Relaxed structures from a DFT study of these cases:
- the reaction O-H* + MoO2Cl2 → O-MoO2Cl* + HCl at a full inhibitor layer of benzotriazole (bound by benzotriazole + OH* → C6H4N3* + H2O; 2.1 per nm²), less one molecule per cell, on amorphous SiO2 with 4.1 OH per nm²
- MoO2Cl2 adsorbed on a full inhibitor layer of benzotriazole (bound by benzotriazole + OH* → C6H4N3* + H2O; 2.1 per nm²), less one molecule per cell, on amorphous SiO2 with 4.1 OH per nm²
- the reaction [C6H4N3]* + MoO2Cl2 → Cl* + [C6H4N3]MoO2Cl at a full inhibitor layer of benzotriazole (bound by benzotriazole + OH* → C6H4N3* + H2O; 2.1 per nm²), less one molecule per cell, on amorphous SiO2 with 4.1 OH per nm²
- the reaction [C6H4N3]* + MoO2Cl2 → Cl* + [C6H4N3]MoO2Cl at a full inhibitor layer of benzotriazole (bound by benzotriazole + OH* → C6H4N3* + H2O; 2.1 per nm²) on amorphous SiO2 with 4.1 OH per nm²
- the reaction O-H* + MoO2Cl2 → O-MoO2Cl* + HCl at a full inhibitor layer of benzotriazole (bound by benzotriazole + OH* → C6H4N3* + H2O; 2.1 per nm²) on amorphous SiO2 with 4.1 OH per nm²
- MoO2Cl2 adsorbed on a full inhibitor layer of benzotriazole (bound by benzotriazole + OH* → C6H4N3* + H2O; 2.1 per nm²) on amorphous SiO2 with 4.1 OH per nm²

They can include metastable forms and reference structures, such as a clean host or a free molecule. Learned potentials proposed many of the starting structures, and made any amorphous part.

A slab (C18Cl2H21MoN9O59Si29), relaxed in r2SCAN+rVV10 with the first 34 atoms held:
139
Lattice="12.0481 0 0 -0.1842 12.0409 0 0 0 27.5" pbc="T T F"
H 6.495 8.504 6
H 1.397 2.37 6.221
H 5.891 4.253 6.189
H 11.44 11.547 6.235
O 0.269 11.591 6.618
O 0.771 2.226 6.933
O 8.161 3.645 7.092
H 10.633 4.226 7.212
Si 6.606 3.958 7.436
Si 6.571 8.685 7.449
Si 0.771 0.764 7.654
O 7.192 10.182 7.743
H 2.94 4.14 7.884
Si 9.444 3.98 8.027
O 5.941 2.668 8.148
O 7.549 7.546 8.092
O 5.076 8.57 8.086
O 2.237 0.405 8.21
O 6.488 5.182 8.481
O 9.145 0.083 8.704
O 11.695 0.874 8.784
O 9.067 5.368 8.81
O 3.884 10.753 8.875
O 9.703 2.679 8.951
Si 7.654 6.183 8.968
Si 7.948 10.878 9
Si 3.326 0.06 9.347
Si 10.2 1.178 9.301
Si 4.285 9.267 9.312
O 8.806 9.659 9.647
O 2.968 8.441 9.835
O 6.863 11.426 10.101
O 5.329 9.28 10.562
O 2.308 11.819 10.685
Si 2.986 4.288 9.34
O 3.003 5.887 9.48
O 4.477 1.157 9.66
Si 5.363 2.515 9.668
O 4.354 3.727 9.991
O 1.759 3.621 10.176
O 7.301 6.479 10.514
Si 2.86 7.024 10.584
O 6.538 2.641 10.791
O 10.32 1.07 10.897
Si 9.223 9.497 11.208
O 1.43 6.791 11.327
O 10.72 10.005 11.456
O 4.145 7.041 11.589
O 11.73 3.199 11.671
Si 1.295 3.297 11.703
O 9.022 7.982 11.733
Si 7.108 11.48 11.714
O 9.044 3.14 11.832
Si 7.661 7.127 11.935
Si 4.969 8.418 11.921
Si 10.432 2.273 11.991
Si 7.579 2.449 12.031
Si 2.03 0.307 12.134
O 7.892 0.869 12.099
O 8.221 10.389 12.088
O 2.035 1.935 12.21
O 0.341 11.848 12.339
O 6.414 8 12.518
O 1.729 4.561 12.674
O 5.879 11.227 12.738
Si 1.227 6.104 12.784
Si 11.469 10.605 12.755
O 3.968 9.257 12.87
O 7.956 5.975 13.024
O 0.366 9.363 13.22
O 2.769 11.645 13.271
O 10.654 1.622 13.419
O 11.756 6.084 13.408
O 7.011 2.831 13.499
O 1.97 7.171 13.777
O 10.44 11.15 13.887
Si 3.394 10.313 13.957
Si 1.204 8.519 14.315
Si 6.006 11.282 14.392
Si 8.492 5.824 14.517
Si 10.242 0.562 14.612
O 8.897 4.321 14.84
O 6.282 0.754 14.877
O 8.795 1.252 14.91
Si 7.347 1.976 14.877
Si 11.295 6.62 14.872
O 9.711 6.84 14.868
O 2.304 9.537 14.895
O 4.584 10.729 14.943
H 7.176 9.448 15.022
O 7.231 10.418 14.972
N 0.634 1.898 15.129
H 3.098 3.228 15.093
O 0.058 7.937 15.325
N 11.825 1.02 15.554
H 9.55 4.234 15.599
N 7.203 6.358 15.636
N 6.746 7.605 15.72
C 2.953 2.441 15.823
C 1.74 1.743 15.889
N 11.682 5.417 16.141
O 7.046 2.773 16.236
O 9.785 11.677 16.195
H 7.037 3.751 16.294
N 6.69 5.495 16.513
N 0.246 0.257 16.584
N 10.814 4.506 16.602
C 3.928 2.059 16.711
H 4.903 2.527 16.685
N 0.816 5.44 16.747
C 5.853 7.558 16.731
C 1.512 0.7 16.819
H 5.054 9.573 16.912
C 5.82 6.227 17.228
C 5.044 8.562 17.293
Mo 10.702 10.885 17.471
C 3.7 1.027 17.65
C 11.476 3.885 17.589
Cl 9.452 8.982 17.558
C 2.507 0.343 17.74
C 0.718 4.475 17.68
Cl 0.576 9.682 17.886
H 4.505 0.765 18.325
C 4.987 5.862 18.298
C 4.228 8.183 18.329
H 10.096 2.393 18.37
C 11.077 2.846 18.448
H 2.172 11.612 18.477
C 1.647 4.039 18.64
H 2.632 4.479 18.695
H 4.982 4.847 18.677
C 4.201 6.854 18.829
H 3.577 8.918 18.786
O 10.352 11.692 18.888
C 11.996 2.445 19.384
C 1.239 3.032 19.478
H 3.536 6.629 19.654
H 11.738 1.648 20.069
H 1.92 2.659 20.233

A slab (C18Cl2H21MoN9O59Si29), relaxed in r2SCAN+rVV10 with the first 34 atoms held:
139
Lattice="12.0481 0 0 -0.1842 12.0409 0 0 0 27.5" pbc="T T F"
H 6.495 8.504 6
H 1.397 2.37 6.221
H 5.891 4.253 6.189
H 11.44 11.547 6.235
O 0.269 11.591 6.618
O 0.771 2.226 6.933
O 8.161 3.645 7.092
H 10.633 4.226 7.212
Si 6.606 3.958 7.436
Si 6.571 8.685 7.449
Si 0.771 0.764 7.654
O 7.192 10.182 7.743
H 2.94 4.14 7.884
Si 9.444 3.98 8.027
O 5.941 2.668 8.148
O 7.549 7.546 8.092
O 5.076 8.57 8.086
O 2.237 0.405 8.21
O 6.488 5.182 8.481
O 9.145 0.083 8.704
O 11.695 0.874 8.784
O 9.067 5.368 8.81
O 3.884 10.753 8.875
O 9.703 2.679 8.951
Si 7.654 6.183 8.968
Si 7.948 10.878 9
Si 3.326 0.06 9.347
Si 10.2 1.178 9.301
Si 4.285 9.267 9.312
O 8.806 9.659 9.647
O 2.968 8.441 9.835
O 6.863 11.426 10.101
O 5.329 9.28 10.562
O 2.308 11.819 10.685
Si 3.01 4.297 9.332
O 3.009 5.893 9.471
O 4.469 1.163 9.655
Si 5.358 2.512 9.661
O 4.38 3.745 9.988
O 1.797 3.602 10.154
O 7.292 6.47 10.51
Si 2.855 7.024 10.581
O 6.533 2.604 10.784
O 10.355 1.118 10.904
Si 9.213 9.483 11.208
O 1.418 6.785 11.31
O 10.7 10.005 11.487
O 11.735 3.311 11.575
O 4.14 7.036 11.585
Si 1.31 3.318 11.677
O 9.028 7.965 11.712
Si 7.113 11.478 11.715
O 9.022 3.187 11.756
Si 10.446 2.397 11.905
Si 7.678 7.099 11.933
Si 4.978 8.403 11.923
Si 7.594 2.433 11.994
Si 2.01 0.288 12.143
O 7.955 0.859 12.08
O 8.186 10.351 12.085
O 1.958 1.92 12.202
O 0.335 11.791 12.38
O 6.419 7.955 12.526
O 1.757 4.57 12.647
O 5.885 11.27 12.744
Si 1.235 6.109 12.78
Si 11.393 10.612 12.815
O 3.993 9.249 12.878
O 8.053 5.938 12.982
O 2.784 11.632 13.251
O 10.691 1.863 13.398
O 11.788 6.04 13.449
O 0.163 9.352 13.427
O 7.05 2.795 13.475
O 1.958 7.223 13.731
O 10.28 11.285 13.81
Si 3.386 10.3 13.959
Si 10.219 0.734 14.429
Si 1.159 8.501 14.385
Si 5.989 11.282 14.402
Si 8.559 5.781 14.492
O 8.955 4.267 14.781
O 6.237 0.767 14.89
Si 7.328 1.948 14.853
Si 11.346 6.51 14.946
O 9.765 6.778 14.922
O 2.276 9.542 14.88
O 4.579 10.714 14.943
O 8.77 1.179 14.963
O 7.247 10.474 14.978
H 7.277 9.511 15.095
N 0.597 1.18 15.506
N 7.208 6.331 15.502
O 0.152 7.785 15.456
H 9.536 4.173 15.602
N 6.193 5.497 15.743
N 11.392 0.776 15.755
H 6.701 3.83 15.907
N 7.033 7.589 15.896
O 7.017 2.907 16.135
N 11.674 5.224 16.142
H 3.36 1.258 16.171
C 5.274 6.267 16.358
C 1.303 0.629 16.51
C 5.814 7.579 16.472
N 10.743 4.404 16.658
H 3.552 4.988 16.689
N 0.833 5.123 16.687
C 2.678 0.697 16.797
C 3.985 5.969 16.825
N 11.035 12.026 16.817
C 5.107 8.611 17.109
H 5.527 9.603 17.208
C 0.225 11.921 17.33
C 3.3 6.999 17.421
C 11.391 3.724 17.616
C 0.691 4.178 17.635
C 3.857 8.294 17.575
O 4.865 2.919 17.837
H 2.291 6.824 17.77
C 3.107 0.016 17.909
Cl 7.308 0.6 18.033
H 3.257 9.06 18.05
H 4.159 0.03 18.168
H 9.917 2.378 18.482
Mo 6.394 2.646 18.484
C 10.934 2.746 18.515
C 0.685 11.243 18.472
C 1.619 3.668 18.563
H 2.652 3.989 18.573
Cl 7.657 4.544 18.585
C 2.029 11.331 18.742
H 0.005 10.685 19.104
C 11.848 2.281 19.424
C 1.147 2.733 19.448
H 2.432 10.833 19.617
H 11.542 1.528 20.14
O 6.093 2.428 20.12
H 1.823 2.309 20.18

A slab (C18Cl2H21MoN9O59Si29), relaxed in r2SCAN+rVV10 with the first 34 atoms held:
139
Lattice="12.0481 0 0 -0.1842 12.0409 0 0 0 27.5" pbc="T T F"
H 6.495 8.504 6
H 1.397 2.37 6.221
H 5.891 4.253 6.189
H 11.44 11.547 6.235
O 0.269 11.591 6.618
O 0.771 2.226 6.933
O 8.161 3.645 7.092
H 10.633 4.226 7.212
Si 6.606 3.958 7.436
Si 6.571 8.685 7.449
Si 0.771 0.764 7.654
O 7.192 10.182 7.743
H 2.94 4.14 7.884
Si 9.444 3.98 8.027
O 5.941 2.668 8.148
O 7.549 7.546 8.092
O 5.076 8.57 8.086
O 2.237 0.405 8.21
O 6.488 5.182 8.481
O 9.145 0.083 8.704
O 11.695 0.874 8.784
O 9.067 5.368 8.81
O 3.884 10.753 8.875
O 9.703 2.679 8.951
Si 7.654 6.183 8.968
Si 7.948 10.878 9
Si 3.326 0.06 9.347
Si 10.2 1.178 9.301
Si 4.285 9.267 9.312
O 8.806 9.659 9.647
O 2.968 8.441 9.835
O 6.863 11.426 10.101
O 5.329 9.28 10.562
O 2.308 11.819 10.685
Si 2.983 4.286 9.341
O 2.991 5.884 9.485
O 4.475 1.158 9.659
Si 5.359 2.515 9.663
O 4.354 3.729 9.991
O 1.761 3.61 10.178
O 7.297 6.488 10.508
Si 2.857 7.025 10.587
O 6.544 2.639 10.771
O 10.327 1.073 10.897
Si 9.225 9.507 11.21
O 1.43 6.792 11.339
O 10.714 10.026 11.484
O 4.148 7.038 11.585
O 11.738 3.199 11.681
Si 1.303 3.291 11.708
O 9.031 7.99 11.724
Si 7.108 11.488 11.713
O 9.046 3.15 11.81
Si 7.678 7.125 11.926
Si 4.98 8.409 11.921
Si 10.43 2.281 11.986
Si 7.582 2.457 12.01
Si 2.036 0.298 12.142
O 7.898 0.877 12.098
O 8.213 10.389 12.089
O 2.038 1.927 12.218
O 0.349 11.84 12.375
O 6.423 7.981 12.526
O 1.746 4.557 12.673
O 5.879 11.241 12.737
Si 1.238 6.099 12.796
Si 11.451 10.618 12.796
O 3.989 9.245 12.882
O 8.017 5.959 12.982
O 0.316 9.361 13.288
O 2.787 11.632 13.266
O 10.623 1.641 13.423
O 11.779 6.053 13.448
O 6.996 2.857 13.462
O 1.977 7.178 13.778
O 10.419 11.184 13.919
Si 3.411 10.305 13.963
Si 1.204 8.513 14.341
Si 6.005 11.319 14.39
Si 8.515 5.825 14.491
Si 10.206 0.603 14.63
O 8.899 4.317 14.81
O 6.252 0.799 14.861
O 8.766 1.316 14.938
Si 7.311 2.027 14.855
Si 11.315 6.59 14.91
O 9.731 6.827 14.887
O 2.313 9.535 14.896
O 4.6 10.733 14.944
H 7.309 9.55 15.042
O 7.268 10.519 14.982
N 0.602 1.941 15.139
H 3.096 3.236 15.1
O 0.095 7.893 15.374
N 7.182 6.415 15.518
N 11.781 1.079 15.576
H 9.52 4.212 15.589
N 7.014 7.698 15.83
C 1.691 1.811 15.93
C 2.917 2.488 15.863
N 6.221 5.586 15.931
H 6.738 3.834 16.056
O 6.981 2.892 16.172
N 11.66 5.386 16.196
O 9.738 11.727 16.22
C 5.863 7.713 16.53
N 0.178 0.354 16.641
N 10.776 4.476 16.625
C 5.35 6.388 16.573
C 3.865 2.131 16.791
H 4.85 2.579 16.766
C 1.435 0.806 16.894
N 0.756 5.431 16.872
H 3.697 5.108 17.159
C 4.119 6.105 17.186
C 5.2 8.775 17.169
H 5.607 9.776 17.158
Mo 10.656 10.943 17.499
Cl 9.45 9.02 17.591
C 11.384 3.88 17.662
C 3.597 1.15 17.775
C 0.613 4.485 17.818
C 3.467 7.162 17.771
C 4.012 8.473 17.782
C 2.397 0.482 17.86
Cl 0.558 9.77 17.861
H 2.497 7.003 18.225
H 3.453 9.261 18.272
H 9.965 2.401 18.392
H 4.378 0.918 18.49
C 10.937 2.861 18.52
H 2.028 11.79 18.63
C 1.479 4.087 18.853
O 10.302 11.735 18.924
H 2.451 4.543 18.987
C 11.797 2.494 19.525
C 1.024 3.099 19.689
H 11.5 1.714 20.215
H 1.653 2.76 20.502

A slab (C18H21N9O57Si29), relaxed in r2SCAN+rVV10 with the first 34 atoms held:
134
Lattice="12.0481 0 0 -0.1842 12.0409 0 0 0 27.5" pbc="T T F"
H 6.495 8.504 6
H 1.397 2.37 6.221
H 5.891 4.253 6.189
H 11.44 11.547 6.235
O 0.269 11.591 6.618
O 0.771 2.226 6.933
O 8.161 3.645 7.092
H 10.633 4.226 7.212
Si 6.606 3.958 7.436
Si 6.571 8.685 7.449
Si 0.771 0.764 7.654
O 7.192 10.182 7.743
H 2.94 4.14 7.884
Si 9.444 3.98 8.027
O 5.941 2.668 8.148
O 7.549 7.546 8.092
O 5.076 8.57 8.086
O 2.237 0.405 8.21
O 6.488 5.182 8.481
O 9.145 0.083 8.704
O 11.695 0.874 8.784
O 9.067 5.368 8.81
O 3.884 10.753 8.875
O 9.703 2.679 8.951
Si 7.654 6.183 8.968
Si 7.948 10.878 9
Si 3.326 0.06 9.347
Si 10.2 1.178 9.301
Si 4.285 9.267 9.312
O 8.806 9.659 9.647
O 2.968 8.441 9.835
O 6.863 11.426 10.101
O 5.329 9.28 10.562
O 2.308 11.819 10.685
Si 3.009 4.299 9.332
O 3.004 5.895 9.477
O 4.468 1.164 9.654
Si 5.363 2.512 9.672
O 4.38 3.746 9.986
O 1.791 3.612 10.153
O 7.305 6.46 10.52
Si 2.851 7.027 10.586
O 6.504 2.595 10.837
O 10.349 1.119 10.899
Si 9.216 9.476 11.206
O 1.415 6.797 11.321
O 10.707 9.997 11.467
O 11.716 3.322 11.555
O 4.136 7.039 11.591
Si 1.29 3.327 11.671
O 9.027 7.959 11.72
Si 7.117 11.469 11.714
O 8.997 3.189 11.759
Si 10.427 2.407 11.89
Si 7.666 7.109 11.943
Si 4.967 8.412 11.92
Si 7.585 2.411 12.042
Si 2.008 0.303 12.134
O 7.967 0.843 12.077
O 8.197 10.348 12.083
O 1.951 1.932 12.19
O 0.332 11.808 12.364
O 6.411 7.979 12.512
O 1.729 4.575 12.651
O 5.887 11.254 12.739
Si 1.22 6.117 12.786
Si 11.42 10.598 12.786
O 3.969 9.262 12.861
O 7.988 5.979 13.048
O 0.229 9.344 13.348
O 2.772 11.65 13.254
O 10.679 1.86 13.37
O 11.765 6.073 13.446
O 7.106 2.719 13.558
O 1.957 7.205 13.756
O 10.332 11.249 13.819
Si 3.38 10.315 13.948
Si 10.315 0.711 14.416
Si 1.171 8.511 14.369
Si 6.02 11.203 14.395
Si 8.524 5.788 14.539
O 8.936 4.278 14.82
O 6.373 0.647 14.944
Si 7.426 1.867 14.943
Si 11.33 6.558 14.94
O 9.742 6.791 14.943
O 2.283 9.549 14.882
O 7.202 10.254 14.915
O 4.576 10.708 14.933
O 8.886 1.097 15.02
H 7.083 9.29 14.998
N 0.655 1.618 15.312
O 0.118 7.85 15.43
N 11.651 0.833 15.592
H 9.581 4.187 15.593
N 7.204 6.269 15.643
H 3.359 2.375 15.692
N 6.668 7.488 15.691
C 1.609 1.163 16.14
N 11.708 5.302 16.154
C 2.948 1.571 16.291
O 7.148 2.673 16.294
H 7.077 3.65 16.333
N 6.701 5.385 16.504
N 11.658 11.935 16.523
N 10.808 4.413 16.605
N 0.859 5.238 16.724
C 5.731 7.395 16.658
H 4.785 9.353 16.764
C 1.07 0.088 16.903
C 3.703 0.889 17.212
C 5.756 6.069 17.169
C 4.824 8.347 17.158
H 4.745 1.156 17.342
C 11.466 3.716 17.542
C 0.739 4.237 17.616
C 1.673 11.454 17.854
C 2.976 11.87 17.988
C 3.975 7.922 18.149
C 4.892 5.66 18.198
H 10.038 2.25 18.272
C 11.038 2.654 18.356
H 1.264 10.639 18.438
C 1.67 3.702 18.525
H 3.246 8.616 18.549
H 2.682 4.077 18.566
H 4.935 4.651 18.589
C 4.011 6.601 18.668
H 3.624 11.372 18.7
C 11.964 2.158 19.238
C 1.235 2.676 19.324
H 3.314 6.338 19.454
H 11.692 1.33 19.881
H 1.922 2.222 20.028

A slab (C18H21N9O57Si29), relaxed in r2SCAN+rVV10 with the first 34 atoms held:
134
Lattice="12.0481 0 0 -0.1842 12.0409 0 0 0 27.5" pbc="T T F"
H 6.495 8.504 6
H 1.397 2.37 6.221
H 5.891 4.253 6.189
H 11.44 11.547 6.235
O 0.269 11.591 6.618
O 0.771 2.226 6.933
O 8.161 3.645 7.092
H 10.633 4.226 7.212
Si 6.606 3.958 7.436
Si 6.571 8.685 7.449
Si 0.771 0.764 7.654
O 7.192 10.182 7.743
H 2.94 4.14 7.884
Si 9.444 3.98 8.027
O 5.941 2.668 8.148
O 7.549 7.546 8.092
O 5.076 8.57 8.086
O 2.237 0.405 8.21
O 6.488 5.182 8.481
O 9.145 0.083 8.704
O 11.695 0.874 8.784
O 9.067 5.368 8.81
O 3.884 10.753 8.875
O 9.703 2.679 8.951
Si 7.654 6.183 8.968
Si 7.948 10.878 9
Si 3.326 0.06 9.347
Si 10.2 1.178 9.301
Si 4.285 9.267 9.312
O 8.806 9.659 9.647
O 2.968 8.441 9.835
O 6.863 11.426 10.101
O 5.329 9.28 10.562
O 2.308 11.819 10.685
Si 3.006 4.298 9.333
O 2.991 5.893 9.485
O 4.465 1.166 9.654
Si 5.359 2.513 9.669
O 4.379 3.75 9.984
O 1.793 3.6 10.154
O 7.298 6.471 10.514
Si 2.848 7.029 10.592
O 6.505 2.596 10.825
O 10.356 1.122 10.898
Si 9.22 9.485 11.207
O 1.417 6.8 11.338
O 10.707 10.009 11.488
O 11.722 3.326 11.563
O 4.138 7.04 11.59
O 8.998 3.198 11.732
Si 1.296 3.322 11.675
O 9.032 7.967 11.713
Si 7.12 11.476 11.714
Si 10.425 2.416 11.88
Si 7.675 7.112 11.934
Si 4.974 8.41 11.922
Si 7.589 2.42 12.024
Si 2.015 0.296 12.14
O 7.97 0.85 12.071
O 8.198 10.353 12.085
O 1.952 1.925 12.198
O 0.342 11.798 12.394
O 6.417 7.971 12.521
O 1.749 4.571 12.65
O 5.894 11.26 12.743
Si 1.235 6.11 12.802
Si 11.415 10.6 12.816
O 3.984 9.258 12.872
O 8.026 5.969 13.011
O 2.787 11.647 13.255
O 10.648 1.868 13.361
O 0.202 9.334 13.389
O 7.105 2.737 13.533
O 11.793 6.04 13.488
O 1.969 7.207 13.766
O 10.328 11.264 13.845
Si 3.393 10.313 13.957
Si 10.302 0.732 14.423
Si 1.175 8.506 14.388
Si 6.023 11.235 14.4
Si 8.55 5.785 14.509
O 8.954 4.272 14.766
O 6.354 0.689 14.932
Si 7.418 1.9 14.926
O 9.76 6.784 14.943
O 2.287 9.552 14.884
O 7.238 10.345 14.948
O 4.588 10.718 14.939
O 8.876 1.126 15.04
Si 11.346 6.539 14.974
H 7.217 9.378 15.048
N 0.592 1.778 15.302
O 0.147 7.823 15.463
N 11.661 0.901 15.571
H 3.236 2.726 15.637
H 9.579 4.16 15.552
N 7.211 6.304 15.567
N 6.932 7.581 15.822
N 6.34 5.415 16.045
C 1.595 1.378 16.1
C 2.902 1.883 16.231
H 6.863 3.694 16.158
N 11.674 5.291 16.218
O 7.146 2.758 16.251
C 5.794 7.527 16.544
N 11.761 11.996 16.472
N 10.772 4.371 16.59
C 5.414 6.163 16.671
C 1.158 0.243 16.84
N 0.774 5.259 16.889
H 5.322 9.59 17.042
C 3.731 1.236 17.113
C 5.032 8.553 17.128
H 4.757 1.566 17.22
C 4.24 5.79 17.343
H 3.935 4.753 17.397
C 11.37 3.684 17.57
C 0.613 4.247 17.762
C 3.893 8.167 17.788
C 1.833 11.648 17.755
C 3.287 0.118 17.872
C 3.495 6.808 17.885
H 9.931 2.163 18.154
H 3.262 8.924 18.236
C 10.91 2.594 18.327
H 1.5 10.789 18.324
H 2.563 6.581 18.385
H 3.804 11.692 18.554
C 1.477 3.734 18.75
H 2.459 4.153 18.92
C 11.775 2.106 19.272
C 1.013 2.672 19.484
H 11.48 1.256 19.874
H 1.648 2.237 20.245

A slab (C18H21N9O57Si29), relaxed in r2SCAN+rVV10 with the first 34 atoms held:
134
Lattice="12.0481 0 0 -0.1842 12.0409 0 0 0 27.5" pbc="T T F"
H 6.495 8.504 6
H 1.397 2.37 6.221
H 5.891 4.253 6.189
H 11.44 11.547 6.235
O 0.269 11.591 6.618
O 0.771 2.226 6.933
O 8.161 3.645 7.092
H 10.633 4.226 7.212
Si 6.606 3.958 7.436
Si 6.571 8.685 7.449
Si 0.771 0.764 7.654
O 7.192 10.182 7.743
H 2.94 4.14 7.884
Si 9.444 3.98 8.027
O 5.941 2.668 8.148
O 7.549 7.546 8.092
O 5.076 8.57 8.086
O 2.237 0.405 8.21
O 6.488 5.182 8.481
O 9.145 0.083 8.704
O 11.695 0.874 8.784
O 9.067 5.368 8.81
O 3.884 10.753 8.875
O 9.703 2.679 8.951
Si 7.654 6.183 8.968
Si 7.948 10.878 9
Si 3.326 0.06 9.347
Si 10.2 1.178 9.301
Si 4.285 9.267 9.312
O 8.806 9.659 9.647
O 2.968 8.441 9.835
O 6.863 11.426 10.101
O 5.329 9.28 10.562
O 2.308 11.819 10.685
Si 2.995 4.283 9.334
O 2.96 5.876 9.499
O 4.47 1.163 9.66
Si 5.358 2.516 9.662
O 4.373 3.745 9.988
O 1.786 3.545 10.129
O 7.31 6.449 10.524
Si 2.836 7.031 10.589
O 6.536 2.618 10.784
O 10.34 1.104 10.905
Si 9.211 9.472 11.205
O 1.396 6.863 11.317
O 10.706 9.988 11.44
O 11.725 3.279 11.581
O 4.133 7.031 11.581
Si 1.296 3.317 11.662
O 9.021 7.958 11.726
Si 7.108 11.465 11.715
O 9.031 3.164 11.812
Si 10.451 2.358 11.937
Si 4.97 8.396 11.915
Si 7.59 2.423 11.999
Si 7.674 7.089 11.952
Si 2.002 0.3 12.132
O 7.942 0.849 12.066
O 8.183 10.341 12.084
O 1.962 1.933 12.228
O 0.314 11.828 12.33
O 6.408 7.953 12.522
O 1.72 4.614 12.566
Si 1.169 6.135 12.755
Si 11.426 10.599 12.751
O 5.882 11.27 12.756
O 3.979 9.25 12.862
O 8.013 5.957 13.054
O 11.68 6.174 13.325
O 0.27 9.362 13.288
O 2.751 11.628 13.253
O 10.729 1.796 13.423
O 7.035 2.766 13.483
O 1.916 7.174 13.775
O 10.291 11.216 13.75
Si 3.358 10.289 13.943
Si 1.145 8.51 14.349
Si 10.202 0.635 14.401
Si 5.956 11.264 14.413
Si 8.509 5.842 14.577
O 8.726 1.06 14.849
Si 7.319 1.876 14.836
Si 11.275 6.602 14.849
O 6.186 0.745 14.932
O 9.695 6.894 14.912
O 2.281 9.512 14.882
O 4.538 10.706 14.943
O 9.047 4.396 14.966
O 7.19 10.425 15
H 7.162 9.461 15.126
N 0.554 4.324 15.301
O 0.046 7.897 15.385
H 2.438 2.215 15.488
H 8.589 3.829 15.622
N 7.121 6.316 15.596
N 11.166 0.545 15.884
N 11.828 5.258 15.864
N 6.808 7.581 15.873
N 0.04 11.827 15.875
N 6.246 5.398 16.022
O 7.284 2.849 16.127
H 6.719 3.661 16.095
C 2.077 2.684 16.395
C 1.115 3.709 16.354
C 5.287 6.114 16.636
C 5.647 7.487 16.554
N 10.76 0.994 17.071
H 5.14 9.525 17.114
N 11.832 5.316 17.196
C 4.858 8.482 17.156
H 2.183 10.562 17.218
C 0.386 11.774 17.17
H 3.825 4.657 17.329
C 4.108 5.7 17.28
C 0.631 4.327 17.543
C 2.548 2.334 17.637
H 3.304 1.564 17.722
C 3.338 6.69 17.836
C 3.716 8.058 17.786
C 1.457 11.116 17.8
C 11.67 0.486 17.92
H 2.414 6.427 18.335
H 3.069 8.781 18.265
C 2.067 2.949 18.824
C 1.106 3.93 18.805
C 1.524 11.218 19.167
C 11.76 0.579 19.32
H 0.741 4.394 19.713
H 2.33 10.728 19.703
H 2.474 2.621 19.773
H 11.038 1.15 19.888
C 0.568 11.955 19.918
H 0.676 11.992 20.996
